Relaxed point defects in BeCdSn2As4 (I-42m)

Each is one defect in a periodic cell, named by the atoms that it adds and removes. Nearby atoms may have rearranged, and its site needn't be the most stable one. Unless it was free, the lattice is the bulk crystal's, which may come from another functional.

Sn in place of one Cd atom (As24Be6Cd5Sn13, charge +2), loosely relaxed in r2SCAN:
48
Lattice="2.9504 -8.8511 -5.7468 2.9504 8.8511 -5.7468 8.8511 -2.9504 5.7468" pbc="T T T"
Sn 5.843 -2.969 -8.655
As 7.521 -1.613 -7.054
As 4.285 1.621 -7.055
As 4.271 -4.29 -7.04
Cd 5.904 -5.88 -5.743
Be 8.848 -2.935 -5.701
Sn 5.902 0.001 -5.737
Be 2.943 2.924 -5.704
As 4.275 -7.529 -4.493
As 7.538 -4.279 -4.456
As 13.429 -4.278 -4.504
As 10.211 -1.602 -4.464
As 4.272 4.282 -4.466
As 4.276 -1.628 -4.438
As 7.525 1.623 -4.432
Sn 5.929 -8.797 -2.91
Sn 3.01 -5.876 -2.916
Sn 8.865 -5.912 -2.877
Sn 11.787 -3.013 -2.909
Sn 8.844 5.903 -2.863
Sn 5.962 -2.967 -2.843
Sn 8.88 -0.055 -2.825
Sn 2.926 0.049 -2.841
Sn 5.845 2.974 -2.832
As 10.475 -10.476 -1.285
As 7.238 -7.224 -1.277
As 4.565 -4.552 -1.281
As 10.461 -4.57 -1.277
As 1.323 -1.332 -1.291
As 4.571 1.326 -1.255
As 10.504 1.307 -1.279
As 7.201 4.6 -1.273
As 7.222 -1.325 -1.243
Be 5.882 -5.912 -0.069
Be 11.813 -5.893 -0.07
Cd 8.895 -8.824 -0.008
Cd 8.814 -2.993 0.032
Cd 2.941 -2.935 0.002
Be 5.885 -0.004 0.008
Cd 8.838 2.937 -0.011
As 10.512 -7.191 1.287
As 7.168 -4.623 1.302
As 4.566 -1.336 1.29
As 10.451 -1.347 1.28
As 7.22 1.319 1.275
Sn 8.849 -5.905 2.865
Sn 8.833 -0.008 2.861
Be 8.852 -2.948 5.708

One As vacancy (As23Be6Cd6Sn12, charge -3), relaxed in r2SCAN+rVV10:
47
Lattice="2.9395 -8.8184 -5.7183 2.9395 8.8184 -5.7183 8.8184 -2.9395 5.7183" pbc="T T T"
Sn 5.925 -2.982 -8.46
As 7.585 -1.594 -7.026
As 4.308 1.703 -7.009
As 4.317 -4.351 -6.856
Cd 5.911 0.005 -5.784
Be 8.781 -2.958 -5.706
Be 2.955 -2.939 -5.705
Be 2.979 2.963 -5.728
Cd 5.619 -6.174 -5.306
As 7.458 -4.296 -4.452
As 7.551 1.622 -4.457
As 4.299 -1.595 -4.422
As 10.158 -1.624 -4.44
As 4.285 4.281 -4.419
As 13.484 -4.155 -4.323
Sn 5.56 -8.478 -3.165
Sn 3.214 -6.236 -3.216
Sn 8.845 0.018 -2.865
Sn 8.778 -5.886 -2.804
Sn 5.874 -2.981 -2.818
Sn 11.773 -2.864 -2.794
Sn 2.98 0.03 -2.838
Sn 5.884 2.9 -2.836
As 4.497 -4.663 -1.366
As 10.355 -10.415 -1.304
As 7.137 -7.263 -1.308
As 10.481 -4.561 -1.272
As 1.351 -1.355 -1.298
As 7.222 -1.301 -1.273
As 10.451 1.363 -1.259
As 7.202 4.557 -1.251
As 4.5 1.384 -1.162
Be 11.518 5.667 -0.306
Be 5.907 -5.857 -0.06
Cd 8.833 -8.717 0.047
Cd 3.041 -2.962 0.01
Cd 8.851 -2.936 0.021
Be 5.892 0.011 -0.001
Cd 8.886 3.026 0.075
As 10.528 -7.198 1.319
As 7.17 -4.538 1.263
As 10.479 -1.291 1.281
As 4.514 -1.206 1.279
As 7.225 1.355 1.314
Sn 8.835 -5.89 2.785
Sn 5.786 -2.895 2.798
Sn 8.842 0.014 2.893

One As vacancy (As23Be6Cd6Sn12, charge +1), relaxed in r2SCAN+rVV10:
47
Lattice="2.9395 -8.8184 -5.7183 2.9395 8.8184 -5.7183 8.8184 -2.9395 5.7183" pbc="T T T"
Sn 5.931 -2.935 -8.521
As 4.351 1.68 -7.051
As 4.234 -4.283 -6.973
As 7.555 -1.518 -7.042
Cd 5.958 -5.807 -5.774
Be 2.937 -2.958 -5.679
Be 8.816 -2.916 -5.717
Cd 5.869 -0.007 -5.719
Cd 11.716 -0.013 -5.674
Be 2.982 2.961 -5.73
Cd 5.883 5.858 -5.663
As 7.5 -4.235 -4.389
As 13.424 -4.227 -4.376
As 4.277 -1.638 -4.429
As 10.118 -1.629 -4.405
As 7.493 1.618 -4.422
As 4.266 4.247 -4.405
Sn 5.712 -8.573 -2.994
Sn 3.17 -6.036 -2.981
Sn 2.938 -0.007 -2.89
Sn 11.772 2.871 -2.881
Sn 8.758 5.899 -2.868
Sn 8.83 -5.873 -2.803
Sn 5.87 -2.934 -2.797
Sn 11.777 -2.902 -2.817
Sn 8.798 0.007 -2.826
Sn 5.883 2.924 -2.823
As 10.398 -10.395 -1.313
As 7.167 -7.193 -1.265
As 4.549 -4.586 -1.26
As 1.359 -1.383 -1.318
As 10.446 1.318 -1.255
As 10.469 -4.554 -1.25
As 7.199 -1.318 -1.228
As 4.532 1.275 -1.242
As 7.193 4.569 -1.244
Be 11.499 5.606 -0.326
Be 5.894 -5.849 0.043
Cd 8.83 -2.947 0.016
Be 5.873 -0.008 0.036
Cd 8.849 2.972 0.029
As 10.499 -7.282 1.246
As 10.476 -1.317 1.238
As 7.208 -4.547 1.297
As 4.492 -1.256 1.273
As 7.197 1.347 1.283
Sn 8.839 -0.01 2.812

One As vacancy (As23Be6Cd6Sn12, charge -1), relaxed in r2SCAN+rVV10:
47
Lattice="2.9395 -8.8184 -5.7183 2.9395 8.8184 -5.7183 8.8184 -2.9395 5.7183" pbc="T T T"
Sn 5.95 -2.946 -8.455
As 7.606 -1.46 -7.098
As 4.321 1.702 -7.021
As 4.261 -4.324 -6.887
Be 8.788 -2.881 -5.76
Cd 5.884 0.005 -5.761
Be 2.927 -2.928 -5.689
Be 2.964 2.95 -5.729
Cd 5.962 5.851 -5.662
Cd 5.888 -5.956 -5.593
As 7.485 -4.235 -4.399
As 4.295 -1.62 -4.436
As 10.151 -1.605 -4.443
As 7.489 1.624 -4.423
As 4.26 4.267 -4.398
As 13.441 -4.224 -4.327
Sn 5.756 -8.552 -3.251
Sn 3.076 -6.112 -3.182
Sn 2.947 -0.009 -2.869
Sn 8.825 0.005 -2.85
Sn 8.802 5.871 -2.857
Sn 8.801 -5.87 -2.786
Sn 5.831 -2.977 -2.779
Sn 11.77 -2.867 -2.803
Sn 5.875 2.929 -2.815
As 10.398 -10.406 -1.252
As 7.128 -7.233 -1.32
As 4.454 -4.651 -1.33
As 10.476 -4.542 -1.267
As 1.361 -1.371 -1.276
As 7.23 -1.334 -1.265
As 4.544 1.272 -1.215
As 10.434 1.343 -1.244
As 7.191 4.567 -1.228
Be 11.539 5.64 -0.262
Cd 8.795 -8.716 0.031
Be 5.858 -5.864 -0.04
Cd 8.821 -2.969 0.037
Be 5.928 -0.044 0.019
Cd 8.853 2.985 0.067
As 10.456 -7.163 1.299
As 7.17 -4.583 1.286
As 4.617 -1.318 1.297
As 10.453 -1.313 1.275
As 7.202 1.348 1.313
Sn 8.817 -5.901 2.836
Sn 8.831 -0.008 2.869

One As vacancy (As23Be6Cd6Sn12, charge -2, atomic moments summing to 0.5 μB), relaxed in r2SCAN+rVV10:
47
Lattice="2.9395 -8.8184 -5.7183 2.9395 8.8184 -5.7183 8.8184 -2.9395 5.7183" pbc="T T T"
Sn 5.93 -2.976 -8.447
As 7.593 -1.532 -7.067
As 4.331 1.706 -7.034
As 4.305 -4.366 -6.845
Cd 5.903 0.007 -5.776
Be 2.953 -2.935 -5.709
Be 8.771 -2.934 -5.734
Be 2.985 2.958 -5.74
Cd 5.659 -6.157 -5.314
As 7.444 -4.289 -4.446
As 4.299 -1.603 -4.432
As 10.148 -1.623 -4.447
As 7.516 1.63 -4.441
As 4.273 4.276 -4.408
As 13.46 -4.203 -4.332
Sn 5.697 -8.535 -3.21
Sn 3.14 -6.114 -3.204
Sn 2.975 0.02 -2.852
Sn 8.839 0.016 -2.87
Sn 8.77 5.895 -2.879
Sn 8.794 -5.865 -2.803
Sn 5.865 -2.969 -2.808
Sn 11.779 -2.866 -2.811
Sn 5.866 2.908 -2.82
As 10.387 -10.409 -1.277
As 7.139 -7.238 -1.315
As 4.482 -4.635 -1.343
As 10.487 -4.545 -1.274
As 1.361 -1.359 -1.293
As 7.232 -1.308 -1.276
As 10.446 1.351 -1.258
As 4.498 1.35 -1.163
As 7.193 4.556 -1.244
Be 11.527 5.646 -0.285
Be 5.882 -5.856 -0.05
Cd 8.808 -8.728 0.033
Cd 3.025 -2.956 0.04
Cd 8.845 -2.942 0.024
Be 5.909 -0.003 -0.004
Cd 8.865 2.998 0.065
As 10.474 -7.164 1.293
As 7.173 -4.551 1.268
As 4.586 -1.269 1.284
As 10.479 -1.298 1.274
As 7.214 1.351 1.316
Sn 8.821 -5.888 2.811
Sn 8.845 0.008 2.88

One Be vacancy (As24Be5Cd6Sn12, charge -2), relaxed in r2SCAN+rVV10:
47
Lattice="2.9395 -8.8184 -5.7183 2.9395 8.8184 -5.7183 8.8184 -2.9395 5.7183" pbc="T T T"
Sn 5.819 -2.933 -8.593
As 4.261 -4.296 -6.971
As 7.508 -1.628 -7.026
As 4.254 1.629 -7.018
Cd 5.892 0.007 -5.758
Be 8.816 -2.941 -5.733
Cd 5.82 -5.951 -5.615
As 4.126 -7.64 -4.517
As 13.522 -4.132 -4.485
As 4.271 -1.623 -4.46
As 7.494 -4.274 -4.447
As 10.151 -1.632 -4.441
As 7.502 1.622 -4.441
As 4.255 4.277 -4.449
Sn 5.852 -8.775 -2.913
Sn 2.999 -5.912 -2.902
Sn 11.79 -2.999 -2.887
Sn 5.883 -2.942 -2.86
Sn 8.853 0.012 -2.858
Sn 5.873 2.957 -2.858
Sn 8.822 -5.881 -2.842
Sn 2.918 -0.052 -2.83
As 7.196 -7.209 -1.257
As 4.547 -4.54 -1.255
As 7.209 -1.306 -1.278
As 4.544 1.335 -1.279
As 10.446 1.35 -1.26
As 7.221 4.559 -1.266
As 10.549 -10.563 -1.22
As 10.433 -4.554 -1.248
As 1.191 -1.184 -1.221
Cd 8.872 -8.889 -0.1
Cd 2.862 -2.865 -0.097
Be 5.887 -5.863 0.003
Be 11.756 -5.907 -0.003
Cd 8.814 -2.93 0.043
Be 5.873 0.019 -0.016
Be 11.757 -0.005 -0.006
Cd 8.899 3.021 0.097
As 4.545 -1.317 1.247
As 10.432 -7.234 1.263
As 7.194 -4.564 1.314
As 10.448 -1.31 1.305
As 7.212 1.343 1.263
Sn 8.889 -5.86 2.883
Sn 5.895 -2.875 2.881
Sn 8.764 -0.03 2.895

One Be vacancy (As24Be5Cd6Sn12, charge -1, atomic moments summing to 0.6 μB), relaxed in r2SCAN+rVV10:
47
Lattice="2.9395 -8.8184 -5.7183 2.9395 8.8184 -5.7183 8.8184 -2.9395 5.7183" pbc="T T T"
Sn 5.814 -2.931 -8.584
As 4.267 -4.301 -6.96
As 7.506 -1.638 -7.019
As 4.258 1.626 -7.017
Cd 5.884 -0.002 -5.754
Be 8.815 -2.946 -5.723
Be 8.812 2.943 -5.716
Cd 5.828 -5.951 -5.603
As 4.137 -7.631 -4.505
As 13.516 -4.133 -4.476
As 4.264 -1.627 -4.455
As 7.495 1.614 -4.451
As 4.244 4.286 -4.451
As 7.497 -4.277 -4.445
As 10.155 -1.648 -4.438
Sn 5.843 -8.775 -2.891
Sn 2.999 -5.917 -2.887
Sn 11.791 -3.002 -2.874
Sn 5.888 -2.937 -2.862
Sn 2.922 -0.017 -2.851
Sn 8.854 0.019 -2.867
Sn 5.88 2.958 -2.867
Sn 8.822 -5.881 -2.836
As 10.595 -10.61 -1.256
As 7.215 -7.226 -1.252
As 4.538 -4.522 -1.259
As 7.213 -1.297 -1.289
As 1.14 -1.137 -1.253
As 4.546 1.347 -1.282
As 10.437 1.357 -1.263
As 7.217 4.552 -1.263
As 10.434 -4.559 -1.245
Cd 8.885 -8.904 -0.031
Be 11.755 -5.906 0
Cd 2.858 -2.853 -0.036
Cd 8.815 -2.923 0.018
Be 5.879 0.023 -0.015
Be 11.765 0.005 -0.019
Cd 8.895 3.017 0.117
As 10.452 -7.231 1.272
As 7.189 -4.562 1.273
As 4.546 -1.292 1.254
As 10.453 -1.305 1.27
As 7.208 1.338 1.271
Sn 8.843 -5.866 2.855
Sn 5.884 -2.919 2.859
Sn 8.802 -0.026 2.873

One Cd vacancy (As24Be6Cd5Sn12, charge -2), relaxed in r2SCAN+rVV10:
47
Lattice="2.9395 -8.8184 -5.7183 2.9395 8.8184 -5.7183 8.8184 -2.9395 5.7183" pbc="T T T"
Sn 5.947 -2.887 -8.493
Sn 8.765 -0.055 -8.494
Sn 5.838 2.887 -8.488
As 4.261 -4.247 -6.983
As 7.323 -1.43 -6.775
As 4.443 1.452 -6.781
Be 8.769 -2.892 -5.779
Be 2.976 2.895 -5.786
Cd 5.887 -5.89 -5.715
Be 3.001 -2.889 -5.67
Cd 11.765 0.018 -5.687
Be 8.754 2.887 -5.698
Cd 5.876 5.868 -5.715
As 4.448 -1.439 -4.652
As 7.307 1.431 -4.671
As 4.267 -7.498 -4.408
As 7.513 -4.253 -4.449
As 13.399 -4.254 -4.409
As 10.155 -1.648 -4.424
As 4.222 4.267 -4.432
Sn 3.003 -0.049 -2.952
Sn 8.759 0.043 -2.961
Sn 5.921 2.882 -2.97
Sn 8.824 -5.873 -2.851
Sn 5.825 -2.896 -2.949
Sn 11.762 2.932 -2.858
Sn 8.812 5.876 -2.857
Sn 11.824 -2.882 -2.779
As 10.444 -10.429 -1.271
As 7.194 -7.192 -1.267
As 10.461 -4.565 -1.263
As 4.578 -4.541 -1.297
As 1.344 -1.302 -1.302
As 7.185 -1.32 -1.315
As 4.556 1.328 -1.317
As 10.419 1.299 -1.303
As 7.163 4.548 -1.304
Cd 8.796 -2.944 -0.024
Be 0.017 0.003 0.004
Be 5.864 -0.001 -0.034
Cd 8.835 2.966 0
As 10.487 -7.193 1.305
As 7.17 -4.588 1.27
As 4.543 -1.304 1.296
As 10.438 -1.324 1.256
As 7.195 1.317 1.264
Sn 8.836 0.006 2.851

One Sn vacancy (As24Be6Cd6Sn11, charge -4), loosely relaxed in r2SCAN+rVV10:
47
Lattice="2.9395 -8.8184 -5.7183 2.9395 8.8184 -5.7183 8.8184 -2.9395 5.7183" pbc="T T T"
Sn 5.884 -2.941 -8.562
As 4.37 1.836 -7.174
As 4.254 -4.246 -6.953
As 7.49 -1.578 -6.988
Cd 5.752 0.105 -5.83
Be 3.041 -8.802 -5.676
Be 8.803 -2.918 -5.719
Cd 5.751 -5.983 -5.568
As 10.18 -1.601 -4.462
As 7.501 1.612 -4.484
As 4.251 4.268 -4.476
As 7.474 -4.256 -4.446
As 13.378 -4.235 -4.419
As 4.297 -1.623 -4.446
As 4.044 -7.402 -4.223
Sn 5.798 -8.769 -2.973
Sn 8.839 0.013 -2.881
Sn 5.874 2.934 -2.893
Sn 8.792 -5.871 -2.842
Sn 5.804 -3.043 -2.768
Sn 11.827 -2.83 -2.768
Sn 2.958 -0.03 -2.847
As 4.431 -4.805 -1.515
As 7.187 -7.244 -1.283
As 10.444 -4.541 -1.298
As 1.34 -1.356 -1.263
As 7.204 -1.313 -1.304
As 10.465 1.349 -1.304
As 4.544 1.357 -1.251
As 7.19 4.57 -1.284
As 10.434 -10.449 -1.217
Cd 3.074 -3.072 -0.152
Be 5.836 -5.823 -0.086
Be 11.778 -0.065 -0.061
Be 11.669 -5.891 0.048
Cd 8.804 -2.947 0.005
Be 5.879 -0.012 -0.011
Cd 8.844 2.95 0
Cd 8.935 -8.668 0.106
As 7.179 -4.583 1.276
As 4.545 -1.354 1.251
As 10.448 -1.324 1.288
As 7.202 1.316 1.292
As 10.658 -7.297 1.465
Sn 8.933 -5.924 2.744
Sn 5.907 -2.925 2.85
Sn 8.823 -0.016 2.899

One Sn vacancy (As24Be6Cd6Sn11, charge -3, atomic moments summing to 0.6 μB), loosely relaxed in r2SCAN+rVV10:
47
Lattice="2.9395 -8.8184 -5.7183 2.9395 8.8184 -5.7183 8.8184 -2.9395 5.7183" pbc="T T T"
Sn 5.894 -2.935 -8.576
As 4.37 1.867 -7.213
As 4.286 -4.257 -6.963
As 7.483 -1.573 -6.986
Cd 5.764 0.133 -5.849
Be 2.971 2.869 -5.768
Be 3.035 -8.811 -5.678
Be 2.934 -2.947 -5.668
Be 8.795 -2.925 -5.72
Cd 5.774 -5.983 -5.573
As 7.493 1.629 -4.481
As 4.258 4.267 -4.477
As 7.481 -4.26 -4.443
As 13.375 -4.237 -4.422
As 4.315 -1.589 -4.446
As 10.154 -1.631 -4.435
As 4.052 -7.402 -4.255
Sn 5.792 -8.768 -2.96
Sn 8.824 0.014 -2.88
Sn 5.866 2.938 -2.88
Sn 8.807 -5.869 -2.839
Sn 5.83 -3.018 -2.78
Sn 11.837 -2.846 -2.757
Sn 2.954 -0.023 -2.837
As 4.434 -4.801 -1.577
As 7.176 -7.219 -1.277
As 10.452 -4.562 -1.261
As 7.212 -1.313 -1.288
As 10.448 1.335 -1.285
As 7.188 4.568 -1.278
As 10.448 -10.46 -1.234
As 1.359 -1.365 -1.24
As 4.552 1.346 -1.247
Be 5.829 -5.815 -0.066
Cd 3.097 -3.095 -0.137
Cd 8.823 -2.941 0.011
Be 5.876 -0.017 0.001
Cd 8.83 2.951 0.012
Cd 8.869 -8.761 0.074
As 7.186 -4.57 1.265
As 4.54 -1.356 1.26
As 10.453 -1.322 1.295
As 7.198 1.313 1.296
As 10.549 -7.262 1.364
Sn 8.891 -5.909 2.807
Sn 5.896 -2.928 2.859
Sn 8.828 -0.008 2.895

One interstitial As atom (As25Be6Cd6Sn12, charge +1), loosely relaxed in r2SCAN+rVV10:
49
Lattice="2.9395 -8.8184 -5.7183 2.9395 8.8184 -5.7183 8.8184 -2.9395 5.7183" pbc="T T T"
Sn 5.959 -2.89 -8.634
As 4.385 -4.248 -7.06
As 7.503 -1.585 -6.981
As 4.3 1.658 -7.01
Be 3.051 -2.928 -5.875
Be 8.708 -3.004 -5.754
Be 2.991 2.96 -5.751
Cd 5.875 -5.956 -5.738
Cd 5.877 0.023 -5.701
Cd 10.838 0.075 -5.609
As 7.468 -4.339 -4.467
As 13.419 -4.241 -4.497
As 4.296 -1.668 -4.46
As 4.302 4.273 -4.469
As 4.347 -7.594 -4.432
As 7.519 1.629 -4.419
As 9.797 -1.783 -4.218
Sn 5.944 -8.853 -2.85
Sn 8.936 -5.846 -2.913
Sn 5.928 -2.956 -2.866
Sn 11.825 -2.865 -2.926
Sn 2.995 -0.037 -2.885
Sn 5.89 2.957 -2.865
Sn 3.161 -5.933 -2.76
Sn 8.704 0.02 -2.72
As 7.104 -6.983 -1.425
As 1.405 -1.45 -1.354
As 10.523 -4.527 -1.322
As 4.586 1.305 -1.298
As 10.462 1.311 -1.28
As 7.194 4.587 -1.254
As 4.643 -4.488 -1.191
As 7.152 -1.36 -1.176
Cd 8.863 2.982 -0.056
Cd 8.87 -2.97 -0.025
Cd 3.009 -2.915 0.043
Be 0.161 -0.114 -0.047
Be 5.862 0 0.009
Be 5.888 -5.818 0.059
As 10.23 -9.572 0.632
As 10.736 -7.251 1.235
As 10.54 -1.357 1.198
As 7.243 1.331 1.205
As 7.247 -4.537 1.314
As 4.622 -1.304 1.325
Sn 8.99 0.107 2.697
Sn 8.856 -5.986 2.771
Sn 5.906 -2.924 2.896
As 7.873 -1.701 4.229

One interstitial As atom (As25Be6Cd6Sn12, charge +3), loosely relaxed in r2SCAN+rVV10:
49
Lattice="2.9395 -8.8184 -5.7183 2.9395 8.8184 -5.7183 8.8184 -2.9395 5.7183" pbc="T T T"
Be 5.873 -0.048 -11.361
Sn 8.598 -0.03 -8.671
Sn 5.895 -2.955 -8.574
As 4.305 -4.259 -6.965
As 7.472 -1.618 -6.981
As 4.297 1.63 -6.985
Cd 5.792 5.77 -5.863
Be 8.837 -2.911 -5.773
Cd 5.937 -5.896 -5.747
Be 2.957 -2.953 -5.746
Cd 5.852 -0.014 -5.698
Be 2.986 2.93 -5.738
Be 8.789 2.92 -5.633
Cd 11.768 0.024 -5.459
As 4.204 -7.425 -4.528
As 7.489 -4.202 -4.522
As 13.372 -4.263 -4.401
As 4.267 -1.666 -4.446
As 10.126 -1.652 -4.433
As 7.504 1.568 -4.443
As 4.258 4.24 -4.436
Sn 8.892 -5.659 -2.928
Sn 5.907 -2.935 -2.875
Sn 2.978 -0.052 -2.868
Sn 8.824 -0.017 -2.855
Sn 5.873 2.886 -2.89
Sn 8.799 5.638 -2.918
Sn 2.96 -5.875 -2.834
Sn 11.787 -2.908 -2.841
Sn 11.78 2.905 -2.831
As 8.81 -8.824 -2.733
As 7.215 -7.203 -1.458
As 10.424 -10.447 -1.411
As 4.649 -4.592 -1.278
As 1.286 -1.272 -1.277
As 7.23 -1.348 -1.282
As 4.561 1.291 -1.297
As 10.459 1.266 -1.272
As 7.15 4.491 -1.258
As 10.49 -4.517 -1.241
Be 5.899 -0.025 -0.106
Cd 8.943 3.007 -0.122
Cd 8.834 -2.93 0
As 7.282 -4.647 1.219
As 4.539 -1.38 1.233
As 10.543 -1.391 1.217
As 10.498 -7.163 1.311
As 7.256 1.307 1.259
Sn 9.065 -0.025 2.812

One interstitial As atom (As25Be6Cd6Sn12, charge -1), loosely relaxed in r2SCAN+rVV10:
49
Lattice="2.9395 -8.8184 -5.7183 2.9395 8.8184 -5.7183 8.8184 -2.9395 5.7183" pbc="T T T"
Sn 5.662 -3.093 -8.464
Sn 9.008 -0.176 -8.482
Sn 5.628 3.053 -8.495
As 7.464 -1.705 -7.059
As 4.162 1.555 -6.934
As 4.065 -4.708 -6.688
Cd 6.327 -5.838 -5.873
Be 8.876 -2.865 -5.781
Cd 5.915 -0.04 -5.78
Cd 5.722 5.923 -5.747
As 3.307 -6.823 -5.064
As 4.255 -1.662 -4.51
As 10.186 -1.577 -4.481
As 7.52 1.605 -4.529
As 4.172 4.272 -4.457
As 13.443 -4.228 -4.431
As 7.643 -4.12 -4.423
As 5.266 -6.813 -3.637
Sn 8.619 5.807 -3.081
Sn 2.888 -0.03 -2.958
Sn 5.868 2.927 -2.998
Sn 8.786 -5.916 -2.87
Sn 5.838 -2.974 -2.884
Sn 11.749 -2.974 -2.915
Sn 8.813 0 -2.898
Sn 11.576 3.086 -2.823
As 10.135 -10.523 -1.475
As 4.647 1.207 -1.463
As 7.141 4.531 -1.353
As 10.496 -4.647 -1.339
As 7.226 -1.375 -1.323
As 1.23 -1.213 -1.292
As 10.369 1.351 -1.269
As 7.307 -7.24 -1.175
As 4.464 -4.505 -1.236
Be 5.856 -5.897 -0.103
Cd 8.868 -3.021 -0.087
Be 5.928 -0.032 -0.078
Be 11.705 -5.969 0.041
Be 11.706 0.016 -0.029
Cd 8.808 3.031 0.022
Cd 8.95 -8.776 0.116
As 4.51 -1.319 1.117
As 7.121 -4.546 1.165
As 10.386 -1.319 1.216
As 7.176 1.34 1.221
As 10.271 -6.981 1.421
Sn 8.678 -0.106 2.812
Be 8.584 -2.885 5.521

One interstitial As atom (As25Be6Cd6Sn12, charge -3), loosely relaxed in r2SCAN+rVV10:
49
Lattice="2.9395 -8.8184 -5.7183 2.9395 8.8184 -5.7183 8.8184 -2.9395 5.7183" pbc="T T T"
Sn 5.326 -3.508 -8.901
Sn 8.72 -0.11 -8.499
As 7.251 -1.833 -7.2
As 4.387 1.637 -7.201
As 4.396 -4.113 -6.537
Be 3.113 2.958 -5.987
Be 8.71 -2.872 -5.824
Cd 5.88 -0.095 -5.806
Be 14.581 -3.068 -5.657
Cd 11.674 0.13 -5.66
Be 2.971 -2.691 -5.589
Cd 6.134 -5.821 -5.473
As 4.332 -7.58 -4.555
As 4.334 4.216 -4.599
As 13.239 -4.355 -4.466
As 10.081 -1.588 -4.477
As 7.513 1.602 -4.529
As 7.618 -4.113 -4.275
As 4.073 -1.258 -4.269
Sn 3.054 -5.862 -3.026
Sn 5.785 -2.78 -2.989
Sn 5.879 2.918 -2.976
Sn 8.861 -5.912 -2.904
Sn 11.712 -2.949 -2.909
Sn 8.786 0.01 -2.861
Sn 2.683 0.389 -2.565
As 7.099 4.68 -1.464
As 4.579 -4.495 -1.365
As 7.143 -7.164 -1.326
As 10.44 -4.599 -1.315
As 7.138 -1.273 -1.282
As 10.429 1.372 -1.315
As 1.227 -1.378 -1.231
As 4.667 1.428 -1.213
As 10.241 -10.516 -1.057
Cd 8.604 3.056 -0.169
Be 5.863 -5.822 -0.065
Cd 8.797 -2.917 -0.15
Cd 2.999 -2.884 -0.026
Be 5.93 0.084 0.004
As 10.942 -1.717 0.761
As 10.495 -7.117 1.203
As 7.214 -4.503 1.22
As 4.564 -1.218 1.258
As 7.223 1.357 1.266
As 9.509 0.3 1.393
Sn 8.818 -5.873 2.79
Sn 5.895 -2.861 2.79
Sn 9.484 -0.532 3.836

One interstitial As atom (As25Be6Cd6Sn12, charge +2, atomic moments summing to 0.6 μB), loosely relaxed in r2SCAN+rVV10:
49
Lattice="2.9395 -8.8184 -5.7183 2.9395 8.8184 -5.7183 8.8184 -2.9395 5.7183" pbc="T T T"
Sn 5.968 -2.929 -8.621
As 4.376 -4.252 -7.037
As 7.512 -1.58 -7.004
As 4.308 1.647 -6.987
Be 3.027 -2.955 -5.858
Be 8.766 -2.975 -5.81
Cd 5.925 -5.915 -5.749
Cd 5.875 -0.008 -5.698
Cd 10.802 0.154 -5.695
Be 2.986 2.947 -5.734
As 13.06 -0.811 -4.969
As 4.338 -7.546 -4.475
As 7.53 -4.28 -4.48
As 13.441 -4.276 -4.481
As 4.272 -1.683 -4.457
As 4.314 4.25 -4.464
As 7.527 1.612 -4.448
As 9.908 -1.807 -4.246
Sn 5.914 -8.856 -2.91
Sn 8.954 -5.839 -2.934
Sn 5.939 -2.944 -2.884
Sn 11.873 -2.943 -2.86
Sn 3.007 -0.025 -2.88
Sn 5.908 2.929 -2.874
Sn 11.787 2.856 -2.902
Sn 8.754 0.027 -2.762
Sn 8.821 5.866 -2.841
Sn 3.167 -5.92 -2.732
As 7.036 -6.926 -1.516
As 10.498 -4.547 -1.287
As 1.397 -1.401 -1.347
As 4.604 1.302 -1.288
As 10.474 1.304 -1.272
As 7.212 4.551 -1.267
As 4.632 -4.442 -1.191
As 7.19 -1.354 -1.223
Cd 8.87 -2.948 -0.014
Be 0.135 -0.104 -0.03
Be 5.895 -0.01 -0.012
Cd 8.869 2.962 -0.038
Be 5.867 -5.801 0.051
Cd 2.971 -2.898 0.05
As 10.525 -1.354 1.231
As 7.254 1.311 1.215
As 10.678 -7.252 1.266
As 7.256 -4.544 1.3
As 4.631 -1.31 1.296
Sn 8.968 0.092 2.746
As 7.783 -1.692 4.291

One interstitial Sn atom (As24Be6Cd6Sn13, charge +4), relaxed in r2SCAN+rVV10:
49
Lattice="2.9395 -8.8184 -5.7183 2.9395 8.8184 -5.7183 8.8184 -2.9395 5.7183" pbc="T T T"
Sn 6.172 -2.948 -8.46
As 4.254 -4.307 -7.028
As 7.606 -1.532 -6.869
As 4.344 1.742 -6.86
Be 2.917 -2.957 -5.675
Be 8.858 -2.943 -5.675
Cd 5.9 0.029 -5.664
Be 2.944 3.001 -5.658
Be 8.769 2.956 -5.726
Cd 5.879 -6.049 -5.616
As 7.414 -4.24 -4.528
As 4.26 -1.617 -4.5
As 4.326 4.291 -4.463
As 4.138 -7.572 -4.399
As 10.132 -1.577 -4.446
As 7.501 1.655 -4.422
As 13.484 -4.168 -4.234
Sn 11.758 -5.89 -3.17
Sn 5.894 -8.827 -2.885
Sn 5.839 -2.927 -2.9
Sn 2.947 -0.059 -2.886
Sn 8.816 0.039 -2.878
Sn 5.868 2.919 -2.869
Sn 8.525 -5.87 -2.824
Sn 2.96 -5.821 -2.829
Sn 11.78 -2.631 -2.768
As 7.209 -1.323 -1.356
As 4.586 -4.52 -1.276
As 10.409 -4.542 -1.339
As 1.339 -1.355 -1.298
As 4.523 1.313 -1.321
As 10.501 1.289 -1.299
As 7.141 4.605 -1.31
As 10.326 -10.539 -1.21
As 7.101 -7.246 -1.195
Cd 8.832 2.961 -0.404
Be 5.851 -0.037 -0.187
Cd 8.821 -8.787 -0.002
Cd 3.003 -2.889 -0.014
Cd 8.701 -2.859 0.082
As 10.494 -1.371 1.227
As 10.445 -7.221 1.267
As 7.209 -4.614 1.25
As 4.634 -1.262 1.261
As 7.1 1.224 1.402
Sn 8.854 -5.887 2.829
Sn 5.873 -2.98 2.796
Sn 8.801 -0.307 2.891
Be 8.843 -2.971 5.583
